Relaxed structures: Si0.125Ge0.875/In0.375Al0.5Ga0.125As0.25P0.75 on Ge(110)

Each layer is strained to the substrate's lattice, and an alloy is one quasirandom cell.

Bulk In0.375Al0.5Ga0.125As0.25P0.75, strained in its (110) plane (8 Al, 4 As, 2 Ga, 6 In and 12 P atoms), relaxed in r2SCAN+rVV10:
32
Lattice="7.9903 0 0 0 11.3 0 0 0 8.0178" pbc="T T T"
P 1.872 4.34 0.992
In 3.981 5.7 1.018
Al 0.025 5.772 1.004
P 2.062 9.785 1.003
P 5.92 9.762 0.997
Ga 4.003 11.177 0.979
In 7.973 11.252 1.025
As 6.129 4.248 1.094
As 4.079 1.394 2.915
In 1.937 2.873 3.03
P 0.006 7.096 2.996
Al 1.937 8.494 3.019
Al 6.056 8.488 3.016
P 7.897 1.374 3.135
Al 6.051 2.838 3.071
As 3.994 7.193 3.126
P 6.004 4.341 4.925
P 1.988 4.429 5.022
Al 4.009 5.658 4.993
Al 7.979 5.74 5
P 1.868 9.808 4.998
P 6.124 9.785 5.011
In 4 11.176 5.03
Al 7.981 11.234 5.002
P 0.008 1.288 6.905
As 4.007 7.163 6.899
In 1.979 2.838 6.997
In 6.005 2.805 6.961
P 7.982 7.078 7.018
Ga 1.933 8.485 6.991
Al 6.06 8.485 7.001
P 3.983 1.3 7.111

A superlattice of the two layers (16 Al, 8 As, 4 Ga, 56 Ge, 12 In, 24 P and 8 Si atoms), relaxed in r2SCAN:
128
Lattice="7.9903 0 0 0 11.3 0 0 0 31.8955" pbc="T T T"
Ge 1.946 9.937 0.921
Ge 6.044 9.941 0.916
Ge 3.994 0.012 0.983
Si 0 0.064 0.993
Ge 6.005 4.356 1.026
Ge 0.003 5.773 0.989
Ge 1.981 4.35 1.05
Ge 3.989 5.737 1.052
Si 0.011 1.504 2.902
Ge 3.981 1.524 2.931
Ge 1.959 2.934 3.028
Ge 6.027 2.898 2.981
Ge 0.006 7.217 2.964
Ge 3.986 7.213 2.983
Ge 1.995 8.636 2.997
Ge 5.993 8.612 2.97
Ge 0.027 0.119 4.889
Ge 3.966 0.104 4.932
Ge 0.026 5.733 4.925
Ge 3.967 5.728 4.933
Si 1.993 10.025 4.95
Si 1.989 4.336 4.974
Ge 5.999 4.33 4.963
Ge 5.995 10.025 4.951
Ge 0.009 1.51 6.924
Ge 3.983 1.535 6.921
Ge 1.989 2.96 6.935
Ge 0.008 7.182 6.907
Ge 3.986 7.192 6.906
Ge 1.988 8.63 6.914
Ge 6.001 8.601 6.937
Ge 5.999 2.925 6.953
Si 0.005 0.146 8.911
Ge 3.989 0.118 8.914
Ge 1.993 4.361 8.936
Ge 5.997 4.357 8.935
Ge 0.004 5.78 8.915
Ge 3.991 5.773 8.892
Ge 1.962 10.034 8.938
Ge 6.028 10.035 8.937
Si 0.008 1.519 10.835
Ge 3.986 1.537 10.903
Ge 1.964 2.937 10.931
Ge 6.025 2.911 10.918
Ge 0.006 7.176 10.924
Ge 3.988 7.196 10.863
Ge 5.999 8.594 10.933
Ge 1.991 8.615 10.952
Ge 0.034 0.123 12.786
Ge 3.964 5.749 12.819
Ge 3.961 0.109 12.884
Si 1.997 4.357 12.883
Ge 5.99 4.356 12.906
Ge 0.029 5.754 12.92
Si 1.99 10.03 12.907
Ge 6.001 10.038 12.915
Ge 0.017 1.491 14.794
Ge 5.986 2.838 14.833
Ge 1.999 2.91 14.812
Ge 3.983 7.181 14.785
Ge 3.973 1.427 14.939
Ge 6.005 8.542 14.861
Ge 1.986 8.59 14.855
Ge 0.014 7.13 14.951
P 1.896 4.189 16.78
In 3.981 5.621 16.833
Ga 4.004 11.162 16.843
As 6.107 4.107 16.921
Al 0.034 5.631 16.91
P 5.916 9.731 16.91
P 2.069 9.761 16.93
In 7.974 11.243 16.878
As 4.087 1.294 18.83
In 1.939 2.748 18.864
Al 6.056 2.718 18.942
P 0.009 6.962 18.892
Al 1.94 8.368 18.889
Al 6.055 8.359 18.879
As 3.993 7.06 18.99
P 7.897 1.265 19.053
P 6.007 4.239 20.777
P 1.986 4.314 20.857
Al 4.007 5.545 20.868
Al 7.983 5.627 20.887
P 1.869 9.683 20.865
P 6.126 9.657 20.874
In 4.002 11.049 20.912
Al 7.981 11.109 20.899
P 0.008 1.165 22.801
In 1.979 2.722 22.838
In 6.006 2.69 22.809
As 4.007 7.035 22.788
P 7.984 6.961 22.893
Ga 1.936 8.365 22.855
Al 6.06 8.361 22.861
P 3.985 1.186 22.977
P 1.874 4.215 24.86
Al 0.031 5.648 24.882
In 3.983 5.579 24.935
P 5.921 9.648 24.863
P 2.066 9.672 24.874
Ga 4.006 11.064 24.858
As 6.133 4.125 24.964
In 7.975 11.139 24.95
As 4.083 1.279 26.793
Al 6.055 2.719 26.943
In 1.94 2.753 26.901
P 0.009 6.983 26.859
Al 1.937 8.379 26.876
Al 6.056 8.362 26.864
P 7.899 1.257 27.076
As 3.991 7.076 27.053
P 6.01 4.23 28.771
Al 7.98 5.613 28.844
P 1.868 9.69 28.843
P 6.122 9.656 28.844
P 1.98 4.309 28.888
Al 4.007 5.532 28.922
In 4.004 11.047 28.895
Al 7.976 11.105 28.947
P 7.983 6.981 30.836
Al 6.068 8.404 30.849
P 7.984 1.167 30.896
P 3.997 1.269 30.906
In 1.968 2.771 30.909
In 6.019 2.786 30.872
As 3.996 7.037 30.873
Ga 1.916 8.42 30.862
